Relaxed structures from a DFT study of these cases:
- tricarbonyl(1,3-cyclohexadiene)ruthenium adsorbed on AlN(0001), with NH2 on three in four of the top Al atoms and NH3 on the rest
- the reaction Ru(chd)(CO)3 → Ru(chd)(CO)2* + CO (Ru(chd)(CO)3 = tricarbonyl(1,3-cyclohexadiene)ruthenium) on AlN(0001), with NH2 on three in four of the top Al atoms and NH3 on the rest
- the reaction N-H* + Ru(chd)(CO)3 → N-Ru(CO)3(chd·H)* (with further changes of bonds; Ru(chd)(CO)3 = tricarbonyl(1,3-cyclohexadiene)ruthenium) on AlN(0001), with NH2 on three in four of the top Al atoms and NH3 on the rest

They can include metastable forms and reference structures, such as a clean host or a free molecule. Learned potentials proposed many of the starting structures, and made any amorphous part.

A slab (Al48C9H44N60O3Ru), relaxed in r2SCAN+rVV10 with the first 57 atoms held:
165
Lattice="10.7517 0 0 -5.3759 9.3113 0 0 0 32.5" pbc="T T F"
H 1.787 0.009 6
H -0.886 1.552 6
H 1.786 3.095 6
H 7.163 3.113 6
H 4.49 4.656 6
H 1.787 6.216 6
H 7.163 6.199 6
H -0.885 7.759 6
H 1.787 9.303 6
N 7.169 0.002 7.022
N 4.48 1.552 7.023
N 9.854 1.552 7.022
N 1.793 3.106 7.022
N 7.169 3.103 7.022
N -0.896 4.656 7.023
N 4.478 4.656 7.022
N -3.583 6.209 7.023
N 1.793 6.206 7.022
N -0.897 7.76 7.023
N 4.48 7.759 7.023
N -3.583 9.31 7.023
Al 3.621 0.063 7.587
Al 0.896 1.552 7.617
Al 6.199 1.552 7.587
Al 3.62 3.04 7.587
Al -1.755 3.167 7.587
Al 0.823 4.656 7.587
Al 6.272 4.656 7.617
Al -1.755 6.144 7.587
Al 3.62 6.271 7.587
Al 0.896 7.76 7.617
Al 6.199 7.759 7.587
Al 3.621 9.248 7.587
N 3.584 0 9.482
N 8.96 0 9.482
N 0.896 1.552 9.482
N 6.272 1.552 9.482
N -1.792 3.104 9.482
N 3.584 3.104 9.482
N 0.896 4.656 9.482
N 6.272 4.656 9.482
N -1.792 6.208 9.482
N 3.584 6.208 9.482
N -4.48 7.759 9.482
N 0.896 7.759 9.482
Al 1.792 0 10.07
Al 7.168 0 10.07
Al -0.896 1.552 10.07
Al 4.48 1.552 10.07
Al 1.792 3.104 10.07
Al 7.168 3.104 10.07
Al -0.896 4.656 10.07
Al 4.48 4.656 10.07
Al -3.584 6.208 10.07
Al 1.792 6.208 10.07
Al -0.896 7.759 10.07
Al 4.48 7.759 10.07
N 1.785 0.009 11.949
N 7.164 6.199 11.943
N -0.89 7.759 11.943
N 1.792 9.31 11.949
N -0.891 1.552 11.957
N 4.481 1.56 11.96
N 1.788 3.101 11.951
N 7.172 3.109 11.951
N 4.483 4.647 11.951
N -0.892 4.654 11.959
N 1.79 6.208 11.953
N 4.475 7.759 11.951
Al 6.273 7.755 12.544
Al -1.794 9.308 12.542
Al 8.957 0.003 12.569
Al 0.895 1.56 12.59
Al 6.284 1.556 12.563
Al -1.79 3.101 12.575
Al 3.571 3.11 12.575
Al 0.902 4.653 12.572
Al 6.27 4.652 12.584
Al -1.796 6.211 12.554
Al 3.586 6.197 12.559
Al 0.898 7.762 12.577
N 6.285 1.561 14.442
N -1.797 6.215 14.427
N 3.598 6.188 14.432
N 6.273 7.753 14.411
N -1.797 9.31 14.412
N 0.9 1.567 14.483
N -1.78 3.104 14.462
N 3.552 3.1 14.474
N 0.907 4.647 14.463
N 6.268 4.65 14.462
N 0.898 7.765 14.452
N 3.584 9.309 14.456
Al 4.484 1.543 14.951
Al -0.892 4.672 14.995
Al 4.486 7.747 14.979
Al -0.898 7.767 15.05
Al -3.58 9.298 15.027
Al 7.164 0.002 15.092
Al 9.855 1.544 15.094
Al 1.777 3.108 15.118
Al 7.178 3.114 15.095
Al 4.485 4.64 15.097
Al 1.809 6.218 15.058
Al 7.162 6.208 15.064
N 7.046 0.059 16.934
N 9.91 1.412 16.939
N 4.534 1.51 16.868
O 1.665 3.211 16.937
N 7.308 3.202 16.932
N 4.515 4.431 16.932
N -0.926 4.854 16.915
N 7.044 6.207 16.921
N 1.898 6.372 16.88
N 4.479 7.64 16.91
N -0.935 7.718 16.9
N -3.647 9.274 16.879
H 0.805 0.374 17.073
H 5.369 0.971 17.149
H -0.944 5.887 17.113
H 3.718 1.043 17.246
H 4.578 2.487 17.208
H 7.056 5.235 17.226
H 5.311 7.094 17.203
H 3.588 7.166 17.174
H -1.801 4.446 17.259
H 1.064 6.771 17.289
H -1.743 8.145 17.336
H -0.144 8.195 17.321
H -3.708 8.338 17.266
H 4.519 8.565 17.332
H 7.232 0.921 17.424
H 9.087 1.065 17.411
H 8.028 2.669 17.395
H 3.633 4.394 17.424
H 2.072 5.548 17.441
H -2.931 6.622 17.423
H -0.397 2.101 17.529
H 6.493 3.275 17.526
H -0.154 4.471 17.459
H 5.114 5.032 17.484
H 1.945 8.585 17.509
H 2.162 1.076 18.014
C 1.73 3.09 18.25
N 2.192 1.915 18.66
H -1.469 3.255 19.183
C 0.78 6.081 19.594
O 0.471 7.198 19.628
H 2.239 1.777 19.657
Ru 1.18 4.298 19.959
C -0.955 3.619 20.069
C 3.025 4.576 20.231
H -2.096 5.422 20.259
H -0.004 1.644 20.379
O 4.152 4.784 20.376
C -0.115 2.665 20.731
C -1.758 4.602 20.899
H 8.086 4.112 21.271
C 0.67 3.172 21.785
C 0.49 4.577 22.033
H -0.867 6.229 22.038
C -0.918 5.138 22.07
H 1.4 2.558 22.302
H 1.184 5.035 22.731
H -1.389 4.879 23.026

A slab (Al48C8H44N60O2Ru), relaxed in r2SCAN+rVV10 with the first 57 atoms held:
163
Lattice="10.7517 0 0 -5.3759 9.3113 0 0 0 32.5" pbc="T T F"
H 1.787 0.009 6
H -0.886 1.552 6
H 1.786 3.095 6
H 7.163 3.113 6
H 4.49 4.656 6
H 1.787 6.216 6
H 7.163 6.199 6
H -0.885 7.759 6
H 1.787 9.303 6
N 7.169 0.002 7.022
N 4.48 1.552 7.023
N 9.854 1.552 7.022
N 1.793 3.106 7.022
N 7.169 3.103 7.022
N -0.896 4.656 7.023
N 4.478 4.656 7.022
N -3.583 6.209 7.023
N 1.793 6.206 7.022
N -0.897 7.76 7.023
N 4.48 7.759 7.023
N -3.583 9.31 7.023
Al 3.621 0.063 7.587
Al 0.896 1.552 7.617
Al 6.199 1.552 7.587
Al 3.62 3.04 7.587
Al -1.755 3.167 7.587
Al 0.823 4.656 7.587
Al 6.272 4.656 7.617
Al -1.755 6.144 7.587
Al 3.62 6.271 7.587
Al 0.896 7.76 7.617
Al 6.199 7.759 7.587
Al 3.621 9.248 7.587
N 3.584 0 9.482
N 8.96 0 9.482
N 0.896 1.552 9.482
N 6.272 1.552 9.482
N -1.792 3.104 9.482
N 3.584 3.104 9.482
N 0.896 4.656 9.482
N 6.272 4.656 9.482
N -1.792 6.208 9.482
N 3.584 6.208 9.482
N -4.48 7.759 9.482
N 0.896 7.759 9.482
Al 1.792 0 10.07
Al 7.168 0 10.07
Al -0.896 1.552 10.07
Al 4.48 1.552 10.07
Al 1.792 3.104 10.07
Al 7.168 3.104 10.07
Al -0.896 4.656 10.07
Al 4.48 4.656 10.07
Al -3.584 6.208 10.07
Al 1.792 6.208 10.07
Al -0.896 7.759 10.07
Al 4.48 7.759 10.07
N -0.892 1.552 11.949
N 1.79 3.099 11.947
N 4.488 4.655 11.946
N 1.791 6.214 11.945
N 7.167 6.204 11.95
N 1.789 9.309 11.95
N 1.787 0.002 11.951
N 4.48 1.552 11.953
N 7.167 3.109 11.955
N -0.897 4.658 11.959
N -0.892 7.756 11.952
N 4.481 7.761 11.96
Al 8.955 0.008 12.565
Al 0.894 1.553 12.583
Al 6.274 1.552 12.563
Al -1.79 3.099 12.566
Al 3.583 3.109 12.558
Al 0.904 4.657 12.555
Al 6.273 4.66 12.586
Al -1.798 6.211 12.572
Al 3.582 6.199 12.554
Al -4.472 7.755 12.565
Al 0.897 7.76 12.582
Al -1.795 9.307 12.557
N 8.951 0.005 14.448
N 6.268 1.556 14.445
N -1.784 3.1 14.448
N 3.586 3.112 14.435
N 0.91 4.659 14.429
N 3.583 6.194 14.429
N -1.796 9.307 14.43
N 0.893 1.554 14.463
N 6.276 4.665 14.471
N -1.802 6.21 14.462
N -4.472 7.748 14.453
N 0.899 7.761 14.461
Al 4.47 1.551 14.979
Al -0.882 4.656 14.977
Al 4.477 7.753 14.955
Al 1.794 0.001 15.074
Al 7.157 0.005 15.088
Al 9.857 1.545 15.097
Al 1.795 3.103 15.064
Al 7.172 3.107 15.059
Al 4.485 4.656 15.077
Al 1.797 6.212 15.065
Al 7.161 6.212 15.117
Al -0.895 7.766 15.075
N 1.852 0.048 16.919
N 7.027 0.066 16.931
N 9.883 1.465 16.937
N 4.39 1.562 16.915
N 1.732 3.145 16.923
N 7.297 3.184 16.889
N 4.542 4.579 16.935
N -0.703 4.68 16.905
N 1.887 6.303 16.922
N -0.859 7.72 16.934
N 4.401 7.72 16.867
N -3.449 6.131 17.045
H 0.179 4.17 17.145
H 7.441 5.107 17.122
H 3.505 7.254 17.136
H 3.503 1.096 17.193
H 4.408 2.539 17.243
H -0.648 5.659 17.223
H -2.516 6.512 17.223
H -0.041 8.255 17.229
H 4.437 8.675 17.229
H 0.983 0.439 17.277
H 5.18 1.035 17.294
H 1.701 2.221 17.342
H 8.07 2.662 17.282
H 5.427 4.862 17.343
H 1.099 6.783 17.341
H 5.167 7.218 17.326
H 7.179 0.964 17.368
H 2.543 3.576 17.354
H -1.48 4.229 17.378
H 3.85 5.113 17.447
H 1.915 5.414 17.408
H -1.622 8.193 17.405
H -3.456 8.471 17.403
H 9.124 1.096 17.488
H -0.291 2.039 17.534
H 6.524 3.178 17.54
H 2.014 8.656 17.539
H 8.192 4.112 18.893
H -1.62 6.391 19.171
Ru 6.554 6.284 19.261
C 5.925 8.027 19.381
O -5.146 9.109 19.664
C 8.026 4.65 19.818
C -2.203 5.957 19.987
H 7.502 2.791 20.85
C 5.681 6.04 20.84
C 7.793 3.826 21.002
C -1.723 6.384 21.346
H -0.665 6.083 21.396
H -1.735 7.473 21.44
O 5.017 5.849 21.766
C 7.927 4.302 22.248
C -2.473 5.735 22.512
H -3.389 6.299 22.726
H 7.731 3.659 23.098
H -1.869 5.815 23.42

A slab (Al48C9H44N60O3Ru), relaxed in r2SCAN+rVV10 with the first 57 atoms held:
165
Lattice="10.7517 0 0 -5.3759 9.3113 0 0 0 32.5" pbc="T T F"
H 1.787 0.009 6
H -0.886 1.552 6
H 1.786 3.095 6
H 7.163 3.113 6
H 4.49 4.656 6
H 1.787 6.216 6
H 7.163 6.199 6
H -0.885 7.759 6
H 1.787 9.303 6
N 7.169 0.002 7.022
N 4.48 1.552 7.023
N 9.854 1.552 7.022
N 1.793 3.106 7.022
N 7.169 3.103 7.022
N -0.896 4.656 7.023
N 4.478 4.656 7.022
N -3.583 6.209 7.023
N 1.793 6.206 7.022
N -0.897 7.76 7.023
N 4.48 7.759 7.023
N -3.583 9.31 7.023
Al 3.621 0.063 7.587
Al 0.896 1.552 7.617
Al 6.199 1.552 7.587
Al 3.62 3.041 7.587
Al -1.755 3.167 7.587
Al 0.823 4.656 7.587
Al 6.272 4.656 7.617
Al -1.755 6.144 7.587
Al 3.62 6.271 7.587
Al 0.896 7.76 7.617
Al 6.199 7.759 7.587
Al 3.621 9.248 7.587
N 3.584 0 9.482
N 8.96 0 9.482
N 0.896 1.552 9.482
N 6.272 1.552 9.482
N -1.792 3.104 9.482
N 3.584 3.104 9.482
N 0.896 4.656 9.482
N 6.272 4.656 9.482
N -1.792 6.207 9.482
N 3.584 6.207 9.482
N -4.48 7.759 9.482
N 0.896 7.759 9.482
Al 1.792 0 10.07
Al 7.168 0 10.07
Al -0.896 1.552 10.07
Al 4.48 1.552 10.07
Al 1.792 3.104 10.07
Al 7.168 3.104 10.07
Al -0.896 4.656 10.07
Al 4.48 4.656 10.07
Al -3.584 6.207 10.07
Al 1.792 6.207 10.07
Al -0.896 7.759 10.07
Al 4.48 7.759 10.07
N 1.794 0.004 11.945
N 1.79 3.103 11.946
N -0.898 4.656 11.949
N 7.163 6.201 11.947
N -0.888 7.76 11.948
N 7.165 0 11.952
N -0.892 1.546 11.951
N 4.483 1.554 11.966
N 7.161 3.102 11.955
N 4.483 4.654 11.951
N 1.791 6.216 11.954
N 4.479 7.76 11.957
Al 8.952 0 12.57
Al 6.279 1.546 12.584
Al 0.9 1.554 12.573
Al 3.577 3.11 12.571
Al 8.956 3.098 12.553
Al 0.897 4.657 12.553
Al 6.269 4.653 12.586
Al -1.796 6.213 12.553
Al 3.586 6.202 12.564
Al -4.473 7.761 12.555
Al 0.898 7.768 12.587
Al -1.793 9.305 12.56
N 0.906 1.556 14.444
N 8.961 3.098 14.424
N 0.887 4.666 14.429
N -1.795 6.218 14.427
N 3.59 6.2 14.448
N -4.469 7.764 14.429
N -1.79 9.301 14.439
N 6.281 1.537 14.487
N 3.568 3.108 14.456
N 6.266 4.652 14.466
N 0.904 7.777 14.473
N 3.574 9.303 14.457
Al 4.473 1.548 14.981
Al -0.909 4.658 14.963
Al 1.792 6.209 15.038
Al 4.493 7.753 14.981
Al 1.795 0.006 15.063
Al 7.191 0.005 15.144
Al -0.884 1.55 15.051
Al 1.764 3.114 15.086
Al 7.182 3.109 15.087
Al 4.479 4.645 15.097
Al 7.165 6.208 15.066
Al -0.89 7.759 15.069
N 1.872 0.125 16.92
N 9.858 1.379 16.865
N 4.291 1.609 16.904
N 1.563 3.181 16.919
N 7.271 3.202 16.925
N 4.528 4.542 16.946
N -0.998 4.661 16.895
N 7.071 6.244 16.922
N 1.902 6.284 16.875
N -0.912 7.7 16.92
N 4.638 7.78 16.905
H 3.374 1.14 17.129
H 1.938 8.166 17.14
N 1.83 9.198 17.109
H 1.019 0.578 17.246
H 4.288 2.602 17.17
H -1.88 4.17 17.158
H -1.028 5.626 17.242
H 5.5 7.244 17.159
H 4.74 8.77 17.184
H 8.983 1.095 17.289
H 6.38 3.444 17.347
H -0.184 4.143 17.251
H 7.12 5.303 17.302
H 2.719 5.823 17.251
H -2.883 6.717 17.335
H 0.828 9.266 17.268
H -0.454 2.077 17.446
H 7.638 2.399 17.419
H 1.829 4.023 17.408
H 3.843 7.406 17.412
H -1.543 8.305 17.428
H -3.474 8.566 17.437
H 4.998 1.179 17.484
H 1.759 2.392 17.518
H 3.719 4.354 17.519
H 5.142 5.15 17.473
H 1.142 6.09 17.51
H -0.069 7.62 17.468
H 6.212 1.931 18.705
H -0.406 9.114 18.979
C 2.613 7.271 19.521
C 9.299 0.826 19.615
Ru 2.263 9.167 19.555
C 6.172 1.486 19.691
O 2.893 6.169 19.733
C 5.452 0.261 19.837
O -0.483 1.363 19.93
H 5.181 3.143 20.532
C 6.061 2.529 20.779
H 6.919 3.205 20.763
C -0.572 9.285 21.118
H -1.201 8.402 21.177
C 2.452 8.95 21.366
C 4.962 0.755 22.193
C 5.863 1.953 22.182
O 2.621 8.741 22.482
H 6.834 1.677 22.613
H 5.468 2.729 22.843
H 4.47 0.497 23.124

A slab (Al48H36N60), relaxed in r2SCAN+rVV10 with the first 57 atoms held:
144
Lattice="10.7517 0 0 -5.3759 9.3113 0 0 0 32.5" pbc="T T F"
H 1.787 0.009 6
H -0.886 1.552 6
H 1.786 3.095 6
H 7.163 3.113 6
H 4.49 4.656 6
H 1.787 6.216 6
H 7.163 6.199 6
H -0.885 7.759 6
H 1.787 9.303 6
N 7.169 0.002 7.022
N 4.48 1.552 7.023
N 9.854 1.552 7.022
N 1.793 3.106 7.022
N 7.169 3.103 7.022
N -0.896 4.656 7.023
N 4.478 4.656 7.022
N -3.583 6.209 7.023
N 1.793 6.206 7.022
N -0.897 7.76 7.023
N 4.48 7.759 7.023
N -3.583 9.31 7.023
Al 3.621 0.063 7.587
Al 0.896 1.552 7.617
Al 6.199 1.552 7.587
Al 3.62 3.041 7.587
Al -1.755 3.167 7.587
Al 0.823 4.656 7.587
Al 6.272 4.656 7.617
Al -1.755 6.144 7.587
Al 3.62 6.271 7.587
Al 0.896 7.76 7.617
Al 6.199 7.759 7.587
Al 3.621 9.248 7.587
N 3.584 0 9.482
N 8.96 0 9.482
N 0.896 1.552 9.482
N 6.272 1.552 9.482
N -1.792 3.104 9.482
N 3.584 3.104 9.482
N 0.896 4.656 9.482
N 6.272 4.656 9.482
N -1.792 6.207 9.482
N 3.584 6.207 9.482
N -4.48 7.759 9.482
N 0.896 7.759 9.482
Al 1.792 0 10.07
Al 7.168 0 10.07
Al -0.896 1.552 10.07
Al 4.48 1.552 10.07
Al 1.792 3.104 10.07
Al 7.168 3.104 10.07
Al -0.896 4.656 10.07
Al 4.48 4.656 10.07
Al -3.584 6.207 10.07
Al 1.792 6.207 10.07
Al -0.896 7.759 10.07
Al 4.48 7.759 10.07
N 1.789 0.005 11.948
N 1.789 3.101 11.949
N 4.485 4.654 11.948
N 1.793 6.214 11.949
N 7.165 6.202 11.948
N -0.894 1.55 11.95
N 4.481 1.552 11.956
N 7.167 3.107 11.953
N -0.895 4.657 11.958
N -0.891 7.756 11.95
N 4.478 7.76 11.958
N 1.787 9.31 11.952
Al 8.953 0.005 12.565
Al 0.894 1.553 12.579
Al 6.276 1.554 12.569
Al 3.582 3.108 12.562
Al 8.96 3.099 12.563
Al 0.905 4.66 12.561
Al 6.271 4.655 12.583
Al -1.797 6.211 12.564
Al 3.584 6.199 12.562
Al -4.474 7.758 12.556
Al 0.897 7.76 12.584
Al -1.794 9.305 12.558
N -1.785 3.1 14.445
N 3.58 3.109 14.441
N 0.909 4.668 14.44
N -1.8 6.208 14.448
N 3.59 6.199 14.444
N -4.473 7.754 14.432
N -1.794 9.302 14.433
N 8.947 0.002 14.451
N 0.891 1.555 14.457
N 6.27 1.559 14.456
N 6.269 4.655 14.462
N 0.898 7.762 14.465
Al 4.468 1.55 14.98
Al -0.889 4.658 14.974
Al 4.487 7.76 14.96
Al 1.79 0.001 15.066
Al 7.153 0.007 15.092
Al 9.857 1.546 15.082
Al 1.785 3.104 15.071
Al 7.171 3.11 15.079
Al 4.482 4.655 15.087
Al 1.805 6.221 15.078
Al 7.166 6.202 15.086
Al -0.898 7.754 15.074
N 1.841 0.046 16.925
N 7.015 0.096 16.932
N 9.877 1.419 16.932
N 4.322 1.503 16.913
N 1.684 3.155 16.931
N 7.128 3.15 16.935
N 4.466 4.614 16.934
N -0.756 4.711 16.91
N -3.595 6.265 16.938
N 1.927 6.348 16.934
N -0.859 7.654 16.934
N 4.48 7.784 16.897
H 3.439 0.99 17.149
H 0.125 4.212 17.171
H -0.722 5.713 17.186
H 3.603 7.317 17.201
H 4.516 8.767 17.201
H 0.975 0.458 17.268
H 5.124 1.005 17.3
H 4.294 2.448 17.293
H 2.517 3.615 17.295
H 7.181 4.111 17.255
H 1.095 6.759 17.344
H 5.31 7.305 17.252
H -0.091 8.246 17.251
H -3.542 8.408 17.292
H 7.021 0.991 17.401
H 9.006 1.18 17.385
H 1.693 2.237 17.361
H 7.898 2.671 17.384
H 5.224 4.157 17.426
H -1.55 4.265 17.358
H 2.029 5.459 17.409
H -1.675 8.029 17.401
H -0.38 2.097 17.496
H 4.02 5.287 17.535
H 6.451 5.76 17.454
H -2.766 6.365 17.503
H 1.995 8.693 17.55

A slab (Al48C9H44N60O3Ru), relaxed in r2SCAN+rVV10 with the first 57 atoms held:
165
Lattice="10.7517 0 0 -5.3759 9.3113 0 0 0 32.5" pbc="T T F"
H 1.787 0.009 6
H -0.886 1.552 6
H 1.786 3.095 6
H 7.163 3.113 6
H 4.49 4.656 6
H 1.787 6.216 6
H 7.163 6.199 6
H -0.885 7.759 6
H 1.787 9.303 6
N 7.169 0.002 7.022
N 4.48 1.552 7.023
N 9.854 1.552 7.022
N 1.793 3.106 7.022
N 7.169 3.103 7.022
N -0.896 4.656 7.023
N 4.478 4.656 7.022
N -3.583 6.209 7.023
N 1.793 6.206 7.022
N -0.897 7.76 7.023
N 4.48 7.759 7.023
N -3.583 9.31 7.023
Al 3.621 0.063 7.587
Al 0.896 1.552 7.617
Al 6.199 1.552 7.587
Al 3.62 3.041 7.587
Al -1.755 3.167 7.587
Al 0.823 4.656 7.587
Al 6.272 4.656 7.617
Al -1.755 6.144 7.587
Al 3.62 6.271 7.587
Al 0.896 7.76 7.617
Al 6.199 7.759 7.587
Al 3.621 9.248 7.587
N 3.584 0 9.482
N 8.96 0 9.482
N 0.896 1.552 9.482
N 6.272 1.552 9.482
N -1.792 3.104 9.482
N 3.584 3.104 9.482
N 0.896 4.656 9.482
N 6.272 4.656 9.482
N -1.792 6.207 9.482
N 3.584 6.207 9.482
N -4.48 7.759 9.482
N 0.896 7.759 9.482
Al 1.792 0 10.07
Al 7.168 0 10.07
Al -0.896 1.552 10.07
Al 4.48 1.552 10.07
Al 1.792 3.104 10.07
Al 7.168 3.104 10.07
Al -0.896 4.656 10.07
Al 4.48 4.656 10.07
Al -3.584 6.207 10.07
Al 1.792 6.207 10.07
Al -0.896 7.759 10.07
Al 4.48 7.759 10.07
N 1.791 0.006 11.949
N -0.889 1.552 11.948
N 7.165 3.11 11.948
N 7.164 6.203 11.948
N -0.891 7.758 11.948
N 1.789 9.306 11.948
N 4.478 1.553 11.957
N 1.79 3.102 11.955
N -0.894 4.656 11.958
N 4.482 4.654 11.954
N 1.792 6.21 11.953
N 4.48 7.758 11.957
Al 8.958 0.005 12.555
Al 0.898 1.553 12.585
Al 6.277 1.553 12.555
Al 3.579 3.107 12.572
Al 8.957 3.099 12.558
Al 0.901 4.657 12.572
Al 6.27 4.657 12.584
Al -1.797 6.212 12.559
Al 3.583 6.202 12.569
Al -4.472 7.762 12.559
Al 0.896 7.757 12.58
Al -1.793 9.305 12.559
N 8.959 0.006 14.431
N 6.278 1.553 14.43
N 8.955 3.097 14.436
N -1.803 6.211 14.437
N -4.47 7.767 14.437
N -1.789 9.301 14.438
N 0.898 1.554 14.467
N 3.577 3.101 14.461
N 0.897 4.663 14.461
N 6.268 4.658 14.465
N 3.589 6.204 14.456
N 0.895 7.755 14.459
Al 4.487 1.544 14.977
Al -0.907 4.654 14.976
Al 4.485 7.768 14.969
Al 1.8 0.007 15.073
Al 7.167 0.003 15.058
Al 9.853 1.55 15.075
Al 1.781 3.107 15.097
Al 7.168 3.102 15.074
Al 4.481 4.647 15.093
Al 1.799 6.217 15.09
Al 7.159 6.21 15.074
Al -0.894 7.749 15.07
N 1.883 0.076 16.936
N 4.525 1.448 16.913
N 9.877 1.492 16.941
N 1.653 3.141 16.943
N 7.192 3.161 16.934
N 4.506 4.53 16.933
N -0.999 4.671 16.907
N 7.059 6.248 16.936
N 1.914 6.314 16.938
N -0.863 7.642 16.933
N 4.549 7.838 16.906
N 1.731 9.3 16.917
H 5.369 0.908 17.184
H 3.661 0.971 17.225
H -0.075 2.053 17.243
H 6.303 3.57 17.227
H -1.887 4.218 17.193
H -0.974 5.656 17.224
H 5.397 7.329 17.215
H 1.858 8.322 17.19
H 4.589 8.84 17.175
H 1.098 0.578 17.336
H 4.588 2.382 17.318
H -0.223 4.145 17.31
H 7.026 5.313 17.331
H 3.705 7.412 17.293
H -0.028 8.078 17.309
H 7.876 0.471 17.366
H 9.091 1.956 17.383
H 7.212 2.27 17.415
H 1.779 4.026 17.412
H 3.713 4.145 17.425
H 2.626 5.738 17.367
H -2.876 6.657 17.378
H -1.619 8.145 17.385
H -3.546 8.476 17.378
H 2.031 2.405 17.524
H 4.981 5.189 17.534
H 1.092 6.323 17.527
H 1.22 8.85 19.34
H 3.73 9.236 19.301
O 5.09 2.987 19.788
O -1.15 3.648 19.814
C 6.043 2.512 20.22
C 8.812 2.923 20.226
C 3.18 9.182 20.234
C 1.78 8.966 20.26
Ru 7.58 1.681 20.995
C 9.143 0.182 21.505
H 10.178 0.51 21.487
H 0.087 9.099 21.57
C 1.173 9.094 21.55
C 7.472 2.427 22.747
H 3.891 7.739 22.72
C 3.36 8.697 22.726
H 1.612 7.399 22.774
C 1.841 8.471 22.757
H 3.689 9.223 23.624
H 1.406 8.89 23.666
O 7.417 2.805 23.827
